Relaxed structures: Fm-3m TiN(100) on P212121 BaGeO3(001)

6 cells of TiN(100) on 2 of BaGeO3(001), with [011] along [010]; the film is strained by +2.3% and −4.8% in the plane and +0.5% along its normal. The learned potential PET-MAD placed the film on the substrate, for up to three pairs of terminations. DFT then relaxed up to 6 Å on each side of the interface, with the rest of the substrate held and the rest of the film rigid, and the same atoms of each slab alone.

The interface (12 Ba, 12 Ge, 36 N, 36 O and 36 Ti atoms), relaxed in r2SCAN+rVV10:
132
Lattice="0 5.7 0 -9.1875 0 0 0 0 43.2" pbc="T T F"
O -8.109 5.239 6.569
O -3.515 5.239 6.569
Ba -5.884 1.008 6.972
Ba -1.291 1.008 6.972
O -8.113 2.298 7.5
O -3.519 2.298 7.5
Ge -8.403 3.985 7.683
Ge -3.809 3.985 7.683
O -5.606 4.011 8.022
O -1.013 4.011 8.022
O -7.906 4.425 9.384
O -3.312 4.425 9.384
O -5.834 0.567 9.736
O -1.24 0.567 9.736
Ge -6.128 4.561 9.652
Ge -1.535 4.561 9.652
Ba -8.19 1.796 10.456
Ba -3.597 1.796 10.456
O -5.782 3.496 10.956
O -1.189 3.496 10.956
O -8.018 0.644 12.83
O -3.424 0.644 12.83
Ba -5.633 4.665 13.307
Ba -1.04 4.665 13.307
O -7.992 3.449 13.961
O -3.398 3.449 13.961
Ge -7.7 1.754 14.11
Ge -3.106 1.754 14.11
O -5.915 1.648 14.427
O -1.322 1.648 14.427
O -8.212 1.202 15.752
O -3.618 1.202 15.752
Ge -5.403 1.097 16.069
Ge -0.809 1.097 16.069
O -5.695 5.101 16.218
O -1.101 5.101 16.218
Ba -7.93 3.885 16.872
Ba -3.337 3.885 16.872
O -5.721 2.206 17.349
O -1.127 2.206 17.349
O -8.169 5.004 19.245
O -3.385 4.889 19.408
Ba -5.872 0.837 19.541
Ba -1.309 0.981 19.752
O -7.89 2.223 20.312
O -3.737 2.131 20.491
Ge -8.373 3.865 20.523
Ge -3.778 3.849 20.736
O -0.94 3.723 20.926
O -5.447 4.389 21.16
O -7.866 4.546 22.107
O -3.148 4.086 22.42
O -1.28 0.371 22.473
Ge -1.36 4.348 22.596
Ge -6.202 4.403 22.797
Ba -8.174 1.516 23.069
Ba -3.693 1.435 23.211
O -5.958 0.179 23.641
O -6.003 2.962 23.689
O -0.716 3.284 23.771
N -7.866 1.685 25.838
Ti -6.262 0.233 25.945
N -4.731 1.678 25.922
N -1.759 1.681 25.919
Ti -6.288 3.095 25.92
Ti -0.267 3.161 25.925
N -7.86 4.549 25.871
N -4.74 4.532 25.958
N -1.753 4.568 25.986
Ti -0.221 0.274 26.111
Ti -3.239 0.247 26.196
Ti -3.241 3.134 26.163
N -6.33 0.264 28.024
Ti -7.834 1.704 28.015
N -6.325 3.111 28.016
N -0.175 3.117 28.027
Ti -7.828 4.528 28.032
N -3.258 0.262 28.122
N -0.172 0.269 28.067
Ti -4.821 1.69 28.091
Ti -1.701 1.702 28.119
N -3.261 3.116 28.103
Ti -4.83 4.534 28.1
Ti -1.695 4.532 28.131
Ti -6.319 0.265 30.147
Ti -6.323 3.112 30.145
Ti -3.257 0.264 30.183
Ti -0.183 0.266 30.152
N -7.845 1.69 30.192
N -4.79 1.689 30.216
N -1.718 1.691 30.226
Ti -3.255 3.113 30.171
Ti -0.185 3.115 30.154
N -7.845 4.538 30.193
N -4.792 4.537 30.217
N -1.718 4.538 30.229
N -6.314 0.264 32.295
N -3.252 0.264 32.295
N -0.189 0.264 32.295
Ti -7.848 1.69 32.323
Ti -4.785 1.69 32.323
Ti -1.723 1.69 32.323
N -6.314 3.114 32.295
N -3.252 3.114 32.295
N -0.189 3.114 32.295
Ti -7.848 4.54 32.323
Ti -4.785 4.54 32.323
Ti -1.723 4.54 32.323
Ti -6.316 0.263 34.413
Ti -3.254 0.263 34.413
Ti -0.191 0.263 34.413
N -7.845 1.688 34.432
N -4.783 1.688 34.432
N -1.72 1.688 34.432
Ti -6.316 3.113 34.413
Ti -3.254 3.113 34.413
Ti -0.191 3.113 34.413
N -7.845 4.538 34.432
N -4.783 4.538 34.432
N -1.72 4.538 34.432
Ti -7.845 1.688 36.423
Ti -4.783 1.688 36.423
Ti -1.72 1.688 36.423
Ti -7.845 4.538 36.423
Ti -4.783 4.538 36.423
Ti -1.72 4.538 36.423
N -6.312 0.265 36.614
N -3.25 0.265 36.614
N -0.187 0.265 36.614
N -6.312 3.115 36.614
N -3.25 3.115 36.614
N -0.187 3.115 36.614

The strained slab of Fm-3m TiN(100) alone (36 N and 36 Ti atoms), relaxed in r2SCAN+rVV10:
72
Lattice="0 5.7 0 -9.1875 0 0 0 0 24" pbc="T T F"
N -7.848 1.688 6.652
N -4.786 1.687 6.652
N -1.723 1.687 6.652
N -7.848 4.537 6.652
N -4.785 4.537 6.652
N -1.723 4.537 6.652
Ti -6.317 0.262 6.832
Ti -3.254 0.262 6.832
Ti -0.192 0.262 6.832
Ti -6.317 3.112 6.832
Ti -3.255 3.112 6.832
Ti -0.192 3.112 6.832
N -6.317 0.262 8.811
N -3.254 0.262 8.811
N -0.192 0.262 8.811
Ti -7.848 1.688 8.847
Ti -4.785 1.688 8.847
Ti -1.723 1.687 8.847
N -6.316 3.112 8.811
N -3.254 3.112 8.811
N -0.192 3.112 8.811
Ti -7.848 4.537 8.847
Ti -4.785 4.537 8.847
Ti -1.723 4.537 8.847
Ti -6.316 0.263 10.903
Ti -3.253 0.263 10.903
Ti -0.191 0.263 10.903
Ti -6.316 3.112 10.903
Ti -3.254 3.113 10.903
Ti -0.192 3.113 10.903
N -7.847 1.688 10.97
N -4.785 1.688 10.97
N -1.722 1.687 10.97
N -7.847 4.537 10.97
N -4.785 4.537 10.97
N -1.722 4.537 10.97
N -6.315 0.262 13.049
N -3.253 0.262 13.049
N -0.19 0.262 13.049
N -6.315 3.112 13.049
N -3.253 3.112 13.049
N -0.19 3.112 13.049
Ti -7.848 1.689 13.076
Ti -4.786 1.689 13.076
Ti -1.723 1.689 13.076
Ti -7.848 4.538 13.076
Ti -4.786 4.538 13.076
Ti -1.723 4.538 13.076
Ti -6.317 0.262 15.166
Ti -3.255 0.262 15.166
Ti -0.192 0.262 15.166
N -7.846 1.687 15.185
N -4.784 1.687 15.185
N -1.721 1.687 15.185
Ti -6.317 3.112 15.166
Ti -3.255 3.112 15.166
Ti -0.192 3.112 15.166
N -7.846 4.537 15.185
N -4.784 4.537 15.185
N -1.721 4.537 15.185
Ti -7.846 1.687 17.176
Ti -4.783 1.687 17.176
Ti -1.721 1.687 17.176
Ti -7.846 4.537 17.176
Ti -4.783 4.537 17.176
Ti -1.721 4.537 17.176
N -6.313 0.263 17.368
N -3.251 0.263 17.368
N -0.188 0.263 17.368
N -6.313 3.113 17.368
N -3.251 3.113 17.368
N -0.188 3.113 17.368
